Relaxed point defects in TiMgCs2O4 (Pca21)

Each is one defect in a periodic cell, named by the atoms that it adds and removes. Nearby atoms may have rearranged, and its site needn't be the most stable one. Unless it was free, the lattice is the bulk crystal's, which may come from another functional.

Ba in place of one Cs atom (BaCs31Mg16O64Ti16, charge +1), relaxed in r2SCAN+rVV10:
128
Lattice="0 -11.8444 0 -11.9271 0 0 0 0 -16.8768" pbc="T T T"
O -2.628 -7.891 -16.633
O -2.874 -1.969 -16.526
O -8.838 -3.889 -16.438
O -8.725 -9.608 -16.266
Cs -5.724 -8.945 -15.962
Mg -8.887 -5.755 -15.882
Cs -5.946 -2.999 -15.856
Cs -0.04 -2.911 -15.864
Mg -8.881 -11.523 -15.793
Cs -11.829 -8.897 -15.825
Mg -2.884 -6.14 -15.832
Mg -2.919 -0.154 -15.825
O -7.175 -0.303 -15.075
O -1.185 -11.574 -15.012
O -7.224 -6.357 -15.029
O -1.181 -5.601 -15.003
O -4.306 -11.782 -14.463
O -10.18 -6.271 -14.506
O -4.277 -6.225 -14.449
O -10.176 -11.446 -14.344
Ti -5.984 -11.789 -13.755
Ti -11.848 -6.017 -13.751
Ti -5.952 -5.995 -13.759
Cs -8.91 -2.565 -13.76
Ti -11.857 -11.801 -13.703
Cs -2.861 -9.161 -13.746
Ba -8.641 -8.511 -13.719
Cs -2.939 -3.29 -13.739
O -6.423 -10.133 -13.059
O -6.13 -4.313 -13.089
O -0.046 -1.672 -13.104
O -0.377 -7.596 -12.991
O -11.81 -4.731 -12.464
O -6.108 -1.211 -12.451
O -6.341 -7.21 -12.45
O -0.256 -10.674 -12.315
Mg -11.8 -2.953 -11.659
Mg -5.914 -2.989 -11.661
Cs -2.908 -0.331 -11.674
Mg -11.849 -8.893 -11.623
Mg -5.905 -8.917 -11.613
Cs -2.889 -6.218 -11.606
Cs -8.882 -5.494 -11.621
Cs -8.905 -11.58 -11.519
O -9.936 -8.628 -11.182
O -4.103 -9.044 -10.91
O -4.182 -3.206 -10.801
O -10.109 -2.634 -10.756
O -1.296 -2.791 -10.35
O -7.25 -3.253 -10.278
O -7.19 -9.132 -10.176
O -1.209 -8.646 -10.176
Ti -8.867 -8.665 -9.657
Cs -11.854 -5.897 -9.553
Ti -2.867 -9.103 -9.545
Cs -5.91 -5.97 -9.528
Ti -2.869 -3.211 -9.531
Ti -8.808 -2.73 -9.482
Cs -5.837 -0.045 -9.544
Cs -0.01 -0.019 -9.476
O -2.798 -10.795 -8.884
O -8.805 -7.007 -8.909
O -2.705 -4.874 -8.798
O -8.537 -1.098 -8.72
O -9.42 -9.905 -8.44
O -3.292 -7.936 -8.212
O -9.244 -3.941 -8.192
O -3.188 -2.003 -8.198
Mg -9.045 -11.559 -7.451
Mg -9.072 -5.726 -7.453
Cs -6.018 -8.921 -7.388
Mg -3.073 -6.18 -7.397
Cs -5.969 -3.008 -7.41
Cs -0.082 -2.97 -7.389
Mg -3.073 -0.216 -7.424
Cs -0.081 -8.841 -7.345
O -4.785 -11.665 -6.589
O -10.754 -6.161 -6.581
O -10.697 -0.303 -6.597
O -4.744 -5.68 -6.535
O -7.689 -11.374 -6.058
O -7.671 -5.784 -6.121
O -1.684 -0.078 -6.076
O -1.73 -6.214 -5.988
Cs -9.018 -2.601 -5.407
Ti -6.075 -11.82 -5.314
Ti -0.025 -11.813 -5.317
Cs -3.056 -9.164 -5.259
Cs -8.999 -8.551 -5.277
Ti -6.056 -5.952 -5.299
Ti -0.072 -5.932 -5.272
Cs -3.059 -3.282 -5.29
O -6.118 -1.679 -4.662
O -11.672 -10.156 -4.616
O -5.945 -7.622 -4.581
O -11.905 -4.238 -4.606
O -5.897 -4.728 -3.958
O -11.793 -1.183 -3.972
O -5.693 -10.691 -3.94
O -11.677 -7.101 -3.911
Cs -9.051 -5.502 -3.252
Cs -9.017 -11.572 -3.189
Mg -11.864 -8.882 -3.167
Mg -5.957 -8.94 -3.159
Cs -3.05 -6.186 -3.15
Mg -6.079 -2.956 -3.194
Mg -0.055 -2.936 -3.17
Cs -3.051 -0.311 -3.234
O -1.666 -9.111 -2.338
O -1.722 -3.116 -2.192
O -7.577 -8.931 -2.09
O -7.685 -2.765 -2.108
O -4.523 -8.54 -1.92
O -4.614 -2.672 -1.95
O -10.503 -9.217 -1.795
O -10.585 -3.198 -1.844
Cs -6.078 -5.958 -1.173
Cs -0.131 -11.815 -1.141
Ti -2.99 -9.079 -1.096
Cs -0.059 -5.899 -1.093
Cs -6.023 -0.077 -1.125
Ti -8.976 -8.66 -0.971
Ti -3.118 -3.148 -1.027
Ti -9.083 -2.704 -0.95
O -9.124 -6.891 -0.57
O -3.228 -10.754 -0.414
O -3.33 -4.822 -0.324
O -9.298 -0.998 -0.301

Ba in place of one Cs atom (BaCs31Mg16O64Ti16, charge -1), loosely relaxed in r2SCAN+rVV10:
128
Lattice="0 -11.8444 0 -11.9271 0 0 0 0 -16.8768" pbc="T T T"
O -8.604 -9.869 -16.683
O -8.649 -3.952 -16.514
O -2.737 -7.973 -16.42
O -2.882 -2.148 -16.446
Mg -8.828 -11.623 -15.88
Cs -11.844 -8.887 -15.861
Mg -2.915 -6.092 -15.926
Cs -11.918 -3.022 -15.942
Mg -2.882 -0.258 -15.901
Cs -5.887 -8.841 -15.816
Mg -8.925 -5.744 -15.812
Cs -5.82 -2.884 -15.787
O -1.195 -11.629 -15.037
O -1.273 -5.583 -15.005
O -7.183 -0.289 -14.97
O -7.287 -6.31 -14.905
O -4.377 -5.876 -14.665
O -4.274 -0.026 -14.55
O -10.203 -11.59 -14.509
O -10.281 -5.775 -14.437
Cs -8.88 -8.622 -13.758
Ti -5.95 -5.866 -13.752
Cs -8.906 -2.632 -13.801
Ti -11.846 -0.022 -13.764
Ti -5.898 -11.786 -13.73
Cs -2.874 -9.225 -13.74
Ti -0.021 -5.939 -13.728
Cs -2.854 -3.292 -13.672
O -0.254 -7.623 -13.064
O -6.257 -4.204 -13.072
O -0.024 -1.716 -13.104
O -6.169 -10.12 -13.048
O -0.168 -10.688 -12.391
O -5.912 -7.065 -12.375
O -0.21 -4.75 -12.36
O -5.981 -1.153 -12.363
Cs -8.872 -5.583 -11.691
Cs -8.852 -11.535 -11.623
Mg -11.885 -8.909 -11.641
Mg -5.867 -8.85 -11.618
Cs -2.95 -6.269 -11.593
Mg -11.871 -2.971 -11.627
Mg -5.905 -2.953 -11.632
Cs -2.905 -0.289 -11.616
O -4.152 -9.198 -10.77
O -10.128 -8.659 -10.843
O -4.18 -3.331 -10.814
O -10.16 -2.799 -10.734
O -7.248 -9.049 -10.272
O -7.264 -3.184 -10.267
O -1.347 -2.626 -10.328
O -1.282 -8.667 -10.242
Cs -11.831 -5.952 -9.596
Cs -11.847 -11.837 -9.519
Cs -5.872 -11.809 -9.51
Ti -2.864 -9.145 -9.475
Ti -8.855 -8.608 -9.533
Cs -5.959 -5.865 -9.537
Ti -2.884 -3.216 -9.531
Ti -8.838 -2.72 -9.478
O -8.751 -6.93 -8.825
O -2.583 -4.858 -8.782
O -8.677 -1.012 -8.849
O -2.674 -10.8 -8.733
O -9.209 -9.798 -8.201
O -3.262 -7.915 -8.189
O -3.35 -2.017 -8.243
O -9.161 -3.862 -8.095
Mg -9.034 -11.572 -7.43
Cs -6.036 -8.854 -7.391
Cs -0.019 -8.834 -7.359
Mg -3.086 -6.143 -7.389
Mg -9.123 -5.674 -7.361
Cs -0.078 -3.011 -7.386
Cs -6.023 -2.905 -7.357
Mg -3.077 -0.303 -7.378
O -4.864 -5.6 -6.774
O -10.93 -6.073 -6.698
O -10.75 -0.168 -6.643
O -4.759 -11.598 -6.548
O -7.684 -11.554 -6.041
O -7.756 -5.767 -5.959
O -1.701 -0.438 -6.012
O -1.87 -6.22 -5.856
Cs -3.023 -9.255 -5.428
Ti -5.998 -5.91 -5.378
Ti -6.049 -11.82 -5.274
Cs -9.016 -8.561 -5.268
Cs -9.033 -2.628 -5.265
Ti -0.057 -0.042 -5.312
Ti -0.14 -5.917 -5.228
Cs -3.013 -3.418 -5.156
O -0.083 -10.209 -4.602
O -5.656 -7.58 -4.647
O -11.805 -4.221 -4.597
O -5.974 -1.66 -4.593
O -11.437 -7.186 -4.07
O -5.62 -4.755 -3.964
O -11.52 -1.204 -3.994
O -5.8 -10.621 -3.921
Cs -3.057 -0.262 -3.252
Mg -5.976 -8.828 -3.178
Mg -0.063 -8.839 -3.223
Ba -3.429 -6.464 -3.21
Cs -9.021 -5.633 -3.177
Mg -5.954 -3 -3.19
Mg -11.909 -2.922 -3.159
Cs -8.968 -11.554 -3.142
O -1.806 -8.698 -2.364
O -7.75 -8.606 -2.396
O -7.647 -2.927 -2.251
O -1.587 -2.645 -2.115
O -10.62 -9.207 -1.87
O -4.577 -2.569 -1.897
O -4.66 -8.534 -1.763
O -10.531 -3.307 -1.835
Cs -0.251 -5.988 -1.294
Cs -0.07 -0.036 -1.151
Cs -5.957 -11.807 -1.1
Ti -9.047 -8.666 -1.111
Ti -3.034 -3.159 -1.124
Ti -3.037 -9.031 -1.003
Cs -6.161 -5.803 -0.965
Ti -8.984 -2.809 -1.024
O -3.157 -4.953 -0.629
O -3.078 -10.817 -0.503
O -9.259 -7.013 -0.372
O -9.149 -1.099 -0.393

Ba in place of one Cs atom (BaCs31Mg16O64Ti16, charge -3), loosely relaxed in r2SCAN+rVV10:
128
Lattice="0 -11.8444 0 -11.9271 0 0 0 0 -16.8768" pbc="T T T"
O -8.533 -3.699 -16.805
O -2.487 -1.969 -16.814
O -8.797 -9.757 -16.439
O -3.201 -7.931 -16.42
Mg -2.872 -0.216 -16.059
Mg -8.805 -5.389 -15.999
Cs -0.314 -8.94 -15.896
Mg -8.949 -11.61 -15.829
Mg -3.074 -6.079 -15.789
Cs -5.886 -3.187 -15.771
Cs -11.697 -2.869 -15.779
Cs -5.916 -9.14 -15.479
O -7.247 -6.043 -15.062
O -1.345 -11.576 -15.001
O -1.323 -5.837 -14.984
O -4.411 -0.269 -14.932
O -7.324 -0.248 -14.851
O -10.292 -5.375 -14.725
O -10.428 -0.227 -14.659
O -4.504 -5.507 -14.648
Ba -9.157 -7.878 -14.507
Ti -11.853 -5.846 -13.821
Cs -2.935 -3.056 -13.828
Ti -5.825 -0.303 -13.799
Ti -0.072 -0.061 -13.749
Ti -5.962 -6.179 -13.646
Cs -2.911 -9.308 -13.482
Cs -8.795 -2.619 -13.424
O -11.565 -7.539 -13.127
O -5.758 -1.868 -12.865
O -0.438 -1.638 -12.917
O -5.028 -7.58 -12.836
O -5.733 -10.715 -12.686
O -0.11 -10.572 -12.501
Cs -8.854 -10.793 -12.372
O -6.369 -4.962 -12.359
O -0.212 -4.717 -12.418
Mg -5.925 -8.952 -11.766
Cs -2.899 -6.041 -11.775
Mg -11.821 -8.809 -11.678
Mg -5.899 -3.28 -11.562
Mg -0.049 -2.99 -11.597
Cs -9.06 -5.755 -11.47
Cs -2.996 -0.351 -11.338
O -4.195 -3.394 -10.662
O -10.262 -2.826 -10.745
O -1.496 -8.475 -10.588
O -4.382 -9.198 -10.452
O -10.349 -8.75 -10.405
O -7.328 -9.133 -10.333
O -7.285 -3.051 -10.232
O -1.333 -2.748 -10.183
Cs -11.47 -11.814 -9.842
Cs -6.309 -0.064 -9.809
Cs -5.823 -6.181 -9.651
Ti -2.866 -9.056 -9.505
Ti -8.93 -2.749 -9.511
Ti -8.822 -8.712 -9.4
Cs -0.089 -5.91 -9.424
Ti -2.903 -3.202 -9.401
O -2.414 -10.69 -8.789
O -8.529 -7.048 -8.711
O -2.658 -4.759 -8.505
O -8.929 -1.213 -8.539
O -9.272 -4.04 -8.258
O -3.346 -1.883 -8.224
O -3.133 -7.883 -8.12
O -9.019 -9.853 -7.98
Cs -5.965 -9.021 -7.487
Cs -0.056 -9.031 -7.472
Cs -6.036 -3.058 -7.506
Cs -11.888 -2.708 -7.472
Mg -3.034 -0.128 -7.457
Mg -9.041 -5.736 -7.397
Mg -9.009 -11.631 -7.26
Mg -3.065 -6.165 -7.257
O -10.747 -6.302 -6.624
O -4.645 -11.449 -6.482
O -4.766 -5.681 -6.442
O -10.676 -0.024 -6.314
O -7.727 -5.612 -5.964
O -1.702 -0.262 -6.037
O -7.553 0 -6.017
O -1.695 -6.208 -5.881
Cs -2.983 -3.222 -5.463
Cs -8.977 -2.697 -5.374
Cs -9.035 -8.459 -5.319
Ti -11.922 -5.901 -5.291
Ti -5.905 -0.107 -5.267
Ti -0.15 -11.75 -5.169
Cs -3.062 -9.143 -5.245
Ti -6.097 -5.968 -5.232
O -11.706 -4.158 -4.771
O -6.044 -7.715 -4.709
O -5.581 -1.816 -4.701
O -0.223 -10.071 -4.452
O -11.574 -6.99 -3.871
O -5.848 -10.805 -3.846
O -5.893 -4.872 -3.782
O -11.853 -1.118 -3.837
Cs -8.997 -11.467 -3.312
Mg -0.062 -2.958 -3.26
Mg -6.079 -8.974 -3.229
Cs -3.088 -6.111 -3.225
Mg -5.981 -3.009 -3.208
Cs -3.076 -0.353 -3.182
Mg -0.072 -8.713 -3.081
Cs -8.962 -5.569 -3.06
O -7.772 -2.548 -2.578
O -1.84 -3.278 -2.548
O -7.753 -8.756 -2.285
O -4.609 -8.601 -2.044
O -1.693 -8.552 -2.037
O -10.63 -3.145 -1.884
O -10.65 -9.178 -1.781
O -4.671 -2.698 -1.803
Ti -3.031 -3.2 -1.165
Ti -9.017 -2.559 -1.245
Cs -0.035 -11.817 -1.115
Ti -3.153 -8.983 -1.036
Ti -9.08 -8.64 -1.031
Cs -0.134 -5.855 -1.012
Cs -6.065 -0.065 -0.98
Cs -5.95 -6.195 -0.912
O -3.112 -10.756 -0.597
O -9.152 -0.875 -0.563
O -3.129 -4.863 -0.45
O -9.159 -6.914 -0.333

Ba in place of one Cs atom (BaCs31Mg16O64Ti16, charge -2, atomic moments summing to 0.4 μB), loosely relaxed in r2SCAN+rVV10:
128
Lattice="0 -11.8444 0 -11.9271 0 0 0 0 -16.8768" pbc="T T T"
O -8.53 -3.792 -16.824
O -2.475 -1.934 -16.814
O -3.227 -7.904 -16.468
O -8.897 -9.791 -16.387
Mg -2.838 -0.17 -16.066
Mg -8.814 -5.484 -16.001
Cs -0.325 -8.92 -15.91
Mg -3.084 -6.073 -15.789
Cs -5.868 -3.201 -15.841
Cs -11.707 -2.872 -15.773
Mg -8.975 -11.639 -15.736
Cs -5.947 -9.137 -15.469
O -7.262 -6.146 -15.055
O -1.302 -11.529 -15.009
O -4.401 -0.191 -14.968
O -1.343 -5.848 -14.945
O -7.321 -0.249 -14.816
O -10.288 -5.421 -14.717
O -4.526 -5.541 -14.639
O -10.4 -0.347 -14.543
Ba -9.185 -7.975 -14.377
Cs -2.937 -3.062 -13.879
Ti -11.849 -5.857 -13.803
Ti -5.797 -0.292 -13.812
Ti -0.077 -0.078 -13.721
Ti -5.988 -6.179 -13.627
Cs -8.733 -2.781 -13.567
Cs -2.931 -9.284 -13.478
O -11.602 -7.539 -13.074
O -5.704 -1.885 -12.938
O -0.542 -1.647 -12.93
O -5.087 -7.57 -12.776
O -5.714 -10.758 -12.631
O -0.128 -10.641 -12.426
O -6.419 -4.923 -12.381
O -0.147 -4.702 -12.409
Cs -8.822 -11.269 -11.994
Cs -2.879 -6.035 -11.849
Mg -6 -8.988 -11.743
Mg -11.804 -8.862 -11.661
Mg -5.871 -3.251 -11.599
Mg -0.026 -2.957 -11.61
Cs -9.104 -5.704 -11.43
Cs -2.993 -0.368 -11.419
O -10.19 -2.65 -10.87
O -4.16 -3.442 -10.715
O -1.516 -8.506 -10.61
O -4.425 -9.163 -10.418
O -10.373 -8.819 -10.337
O -7.255 -2.832 -10.311
O -7.347 -9.237 -10.244
O -1.293 -2.775 -10.157
Cs -11.676 -11.788 -9.722
Cs -5.78 -6.22 -9.747
Ti -8.903 -2.613 -9.584
Cs -6.077 -0.017 -9.561
Ti -2.885 -9.05 -9.51
Cs -0.171 -5.965 -9.454
Ti -8.834 -8.699 -9.36
Ti -2.904 -3.19 -9.425
O -2.463 -10.695 -8.8
O -8.538 -6.985 -8.782
O -8.937 -0.987 -8.779
O -2.694 -4.704 -8.449
O -9.182 -3.91 -8.312
O -3.406 -1.834 -8.318
O -3.088 -7.863 -8.123
O -9.031 -9.748 -7.874
Mg -9.025 -5.655 -7.467
Cs -6.039 -3.159 -7.525
Cs -11.866 -2.799 -7.465
Mg -3.05 -0.129 -7.463
Cs -0.067 -8.97 -7.43
Cs -5.976 -8.908 -7.422
Mg -9.031 -11.587 -7.309
Mg -3.062 -6.156 -7.238
O -10.745 -6.175 -6.689
O -4.689 -11.434 -6.556
O -4.756 -5.746 -6.378
O -10.701 -0.065 -6.383
O -1.717 -0.304 -6.06
O -7.577 -0.078 -6.083
O -7.721 -5.56 -6.016
O -1.673 -6.198 -5.879
Cs -2.979 -3.193 -5.477
Cs -9.053 -8.418 -5.284
Ti -11.899 -5.881 -5.309
Cs -8.963 -2.702 -5.337
Ti -5.93 -0.118 -5.329
Ti -0.154 -11.77 -5.211
Cs -3.078 -9.134 -5.223
Ti -6.134 -5.948 -5.204
O -11.704 -4.162 -4.732
O -5.581 -1.813 -4.738
O -6.175 -7.678 -4.639
O -0.238 -10.086 -4.497
O -5.889 -10.801 -3.921
O -11.496 -7.021 -3.944
O -11.834 -1.118 -3.869
O -5.93 -4.839 -3.769
Cs -8.977 -11.489 -3.316
Mg -6.079 -8.999 -3.221
Cs -3.102 -6.071 -3.245
Mg -5.977 -2.973 -3.208
Mg -0.053 -2.941 -3.248
Cs -3.095 -0.337 -3.192
Mg -0.042 -8.724 -3.124
Cs -8.958 -5.556 -3.018
O -1.825 -3.265 -2.536
O -7.754 -2.511 -2.537
O -7.663 -8.862 -2.12
O -4.531 -8.622 -2.146
O -1.627 -8.496 -2.037
O -10.584 -9.216 -1.866
O -10.611 -3.124 -1.882
O -4.648 -2.661 -1.822
Ti -3.02 -3.168 -1.161
Ti -9.002 -2.575 -1.207
Cs -0.016 -11.823 -1.131
Ti -3.109 -8.96 -1.078
Ti -9.079 -8.703 -0.988
Cs -0.154 -5.841 -1.032
Cs -6.078 -0.043 -0.973
Cs -5.937 -6.247 -0.92
O -3.044 -10.728 -0.629
O -9.148 -0.919 -0.475
O -3.136 -4.823 -0.424
O -9.212 -6.98 -0.343

Ba in place of one Cs atom (BaCs31Mg16O64Ti16, atomic moments summing to 0.4 μB), relaxed in r2SCAN+rVV10:
128
Lattice="0 -11.8444 0 -11.9271 0 0 0 0 -16.8768" pbc="T T T"
O -2.521 -7.903 -16.75
O -8.633 -3.875 -16.63
O -2.586 -1.937 -16.615
O -8.857 -9.799 -16.435
Mg -8.868 -11.662 -15.852
Ba -0.198 -8.962 -15.894
Cs -5.992 -8.812 -15.86
Mg -2.874 -6.18 -15.874
Mg -8.833 -5.649 -15.81
Cs -5.899 -2.954 -15.809
Cs -11.716 -2.944 -15.822
Mg -2.838 -0.164 -15.837
O -1.172 -5.633 -15.096
O -7.131 -0.26 -15.092
O -1.171 -11.398 -14.986
O -7.153 -6.07 -14.908
O -4.227 -6.382 -14.494
O -4.222 -0.175 -14.474
O -10.219 -0.057 -14.481
O -10.156 -5.409 -14.388
Cs -2.856 -3.321 -13.872
Ti -5.9 -11.821 -13.778
Cs -8.948 -8.553 -13.767
Ti -11.813 -5.989 -13.848
Ti -5.816 -5.945 -13.689
Ti -11.867 -0.063 -13.709
Cs -3.049 -9.151 -13.621
Cs -8.795 -2.7 -13.649
O -0.073 -7.766 -13.317
O -6.106 -10.138 -13.115
O -0.311 -1.74 -13.075
O -5.709 -4.25 -13.025
O -0.239 -4.907 -12.378
O -6.156 -1.186 -12.437
O -11.903 -10.731 -12.322
O -6.135 -7.088 -12.309
Mg -11.863 -8.88 -11.711
Mg -0.017 -3.082 -11.676
Cs -2.888 -0.378 -11.67
Cs -8.846 -11.533 -11.643
Mg -5.987 -8.895 -11.626
Cs -2.897 -6.136 -11.598
Cs -8.927 -5.69 -11.601
Mg -5.875 -2.924 -11.616
O -4.275 -9.172 -10.758
O -10.201 -8.495 -10.766
O -10.212 -2.775 -10.842
O -1.399 -8.57 -10.472
O -4.301 -2.906 -10.49
O -7.355 -3.307 -10.415
O -7.358 -9.234 -10.297
O -1.346 -2.764 -10.288
Cs -5.837 -11.834 -9.564
Ti -2.893 -9.125 -9.581
Cs -5.907 -5.887 -9.564
Ti -8.895 -2.795 -9.582
Cs -11.817 -0.088 -9.576
Ti -8.903 -8.685 -9.496
Cs -11.892 -5.965 -9.453
Ti -2.878 -3.125 -9.38
O -2.632 -10.803 -8.912
O -8.682 -1.131 -8.859
O -2.799 -4.843 -8.77
O -8.573 -7.084 -8.687
O -9.277 -3.999 -8.263
O -9.367 -9.925 -8.24
O -3.222 -7.954 -8.217
O -3.022 -1.981 -7.96
Mg -9.041 -11.675 -7.45
Cs -6.031 -8.843 -7.457
Cs -6.001 -2.958 -7.451
Cs -0.19 -8.996 -7.363
Mg -3.101 -6.193 -7.408
Mg -9.042 -5.716 -7.386
Mg -2.978 -0.119 -7.381
Cs -0.029 -2.96 -7.337
O -4.699 -11.485 -6.597
O -10.727 -6.282 -6.571
O -4.81 -5.79 -6.574
O -10.669 -0.347 -6.507
O -7.613 -11.651 -6.133
O -1.625 -11.64 -6.022
O -1.729 -6.183 -6.032
O -7.703 -5.521 -5.989
Cs -9.038 -8.619 -5.399
Ti -5.978 -11.824 -5.344
Ti -0.07 -5.983 -5.296
Ti -6.068 -5.9 -5.265
Cs -3.055 -3.362 -5.291
Cs -8.971 -2.696 -5.301
Ti -11.916 -11.793 -5.237
Cs -3.199 -9.077 -5.225
O -5.77 -1.669 -4.678
O -11.799 -4.295 -4.647
O -6.103 -7.574 -4.547
O -11.472 -10.231 -4.401
O -5.81 -10.637 -3.97
O -0.019 -1.256 -3.977
O -11.782 -7.15 -3.915
O -5.668 -4.708 -3.946
Cs -3.049 -0.312 -3.253
Cs -8.947 -11.56 -3.236
Cs -9.054 -5.667 -3.228
Mg -0.075 -3.028 -3.201
Mg -5.951 -2.933 -3.21
Mg -6.144 -8.907 -3.138
Mg -0.055 -8.89 -3.094
Cs -2.985 -6.177 -3.059
O -1.882 -9.218 -2.479
O -7.705 -2.769 -2.398
O -7.905 -8.949 -2.278
O -1.784 -3.274 -2.311
O -10.584 -3.218 -1.887
O -4.718 -8.578 -1.824
O -4.624 -2.615 -1.815
O -10.867 -8.916 -1.48
Cs -0.053 -0.094 -1.187
Ti -3.11 -9.119 -1.139
Cs -6.081 -5.826 -1.123
Ti -9.003 -2.727 -1.12
Cs -6.024 -0.005 -1.101
Cs -11.881 -5.908 -1.009
Ti -3.065 -3.147 -1.025
Ti -9.119 -8.628 -0.934
O -8.873 -6.893 -0.452
O -9.178 -1.022 -0.479
O -3.289 -10.761 -0.391
O -3.348 -4.788 -0.271

Ba in place of one Cs atom (BaCs31Mg16O64Ti16, charge +1), relaxed in HSE06:
128
Lattice="0 -11.8444 0 -11.9271 0 0 0 0 -16.8768" pbc="T T T"
O -2.444 -7.978 -16.71
O -8.645 -3.865 -16.655
O -2.585 -1.949 -16.593
O -9.105 -9.777 -16.301
Cs -5.987 -8.868 -15.912
Mg -2.841 -6.236 -15.864
Mg -2.81 -0.137 -15.877
Mg -8.898 -11.677 -15.826
Ba -0.123 -8.978 -15.794
Mg -8.803 -5.617 -15.814
Cs -11.705 -2.971 -15.841
Cs -5.921 -2.902 -15.82
O -1.11 -11.318 -15.069
O -1.098 -5.755 -15.102
O -7.123 -0.19 -15.095
O -7.101 -6.085 -14.983
O -4.205 -6.405 -14.475
O -10.242 -0.189 -14.46
O -4.217 -0.062 -14.528
O -10.178 -5.575 -14.429
Cs -2.87 -3.349 -13.919
Ti -5.876 -11.785 -13.798
Ti -11.815 -5.971 -13.785
Cs -8.797 -8.476 -13.678
Ti -5.806 -5.948 -13.724
Ti -11.888 -0.082 -13.744
Cs -3.094 -9.15 -13.551
Cs -8.771 -2.724 -13.622
O -11.85 -7.767 -13.374
O -6.098 -10.131 -13.097
O -5.723 -4.257 -13.084
O -0.424 -1.714 -13.098
O -6.071 -1.179 -12.488
O -11.889 -10.723 -12.405
O -6.185 -7.067 -12.35
O -0.252 -4.873 -12.386
Cs -8.858 -11.521 -11.668
Mg -11.838 -8.886 -11.734
Mg -0.047 -3.035 -11.675
Mg -5.852 -2.933 -11.652
Mg -5.994 -8.864 -11.618
Cs -2.913 -0.426 -11.65
Cs -2.952 -6.08 -11.542
Cs -8.946 -5.667 -11.499
O -10.211 -2.737 -10.896
O -4.297 -9.106 -10.727
O -10.222 -8.536 -10.71
O -1.431 -8.561 -10.567
O -7.364 -3.25 -10.46
O -4.271 -3.016 -10.534
O -7.387 -9.22 -10.315
O -1.348 -2.765 -10.252
Cs -5.876 -11.813 -9.569
Ti -2.883 -9.096 -9.61
Ti -8.903 -2.762 -9.634
Cs -11.833 -0.063 -9.587
Ti -8.9 -8.686 -9.474
Cs -5.921 -5.841 -9.523
Cs -0.024 -5.977 -9.431
Ti -2.888 -3.131 -9.374
O -2.639 -10.764 -8.942
O -8.714 -1.112 -8.906
O -8.58 -7.074 -8.703
O -2.785 -4.807 -8.692
O -9.27 -3.982 -8.343
O -9.308 -9.902 -8.191
O -3.162 -7.93 -8.249
O -3.102 -1.944 -8.015
Cs -6 -8.834 -7.459
Mg -9.04 -11.691 -7.445
Cs -0.193 -8.995 -7.365
Mg -3.09 -6.2 -7.367
Mg -9.047 -5.682 -7.413
Cs -11.923 -2.943 -7.364
Cs -6.047 -2.915 -7.425
Mg -3.005 -0.088 -7.408
O -4.717 -11.455 -6.576
O -10.751 -6.217 -6.603
O -4.816 -5.853 -6.523
O -10.688 -0.34 -6.514
O -7.605 -11.783 -6.127
O -1.629 -11.628 -6.059
O -1.718 -6.223 -5.98
O -7.703 -5.492 -6.006
Cs -9.057 -8.554 -5.446
Cs -3.048 -3.345 -5.37
Ti -5.979 -11.832 -5.329
Ti -0.008 -11.781 -5.263
Ti -0.056 -5.968 -5.297
Cs -8.989 -2.688 -5.257
Cs -3.209 -9.1 -5.233
Ti -6.103 -5.908 -5.25
O -11.835 -4.287 -4.651
O -5.677 -1.643 -4.64
O -6.202 -7.554 -4.495
O -11.491 -10.219 -4.444
O -5.897 -10.624 -3.973
O -0.056 -1.232 -4.002
O -11.669 -7.127 -3.938
O -5.698 -4.716 -3.947
Cs -8.94 -11.502 -3.279
Cs -3.034 -0.345 -3.283
Cs -9.011 -5.675 -3.182
Mg -0.074 -3.002 -3.216
Mg -5.916 -2.935 -3.201
Mg -6.158 -8.899 -3.087
Mg -0.046 -8.869 -3.135
Cs -3.048 -6.15 -3.149
O -1.887 -9.111 -2.527
O -7.665 -2.74 -2.372
O -1.737 -3.292 -2.251
O -7.859 -8.95 -2.07
O -10.535 -3.174 -1.94
O -4.684 -8.563 -1.802
O -4.58 -2.668 -1.793
O -10.89 -8.986 -1.488
Ti -3.065 -9.101 -1.166
Cs -0.027 -0.108 -1.239
Cs -0.025 -5.88 -1.124
Cs -6.032 -5.819 -1.097
Ti -8.981 -2.698 -1.136
Cs -5.985 -0.035 -1.15
Ti -3.031 -3.17 -0.997
Ti -9.196 -8.68 -0.869
O -3.181 -10.763 -0.487
O -9.15 -1.005 -0.494
O -9.182 -6.978 -0.282
O -3.288 -4.811 -0.244
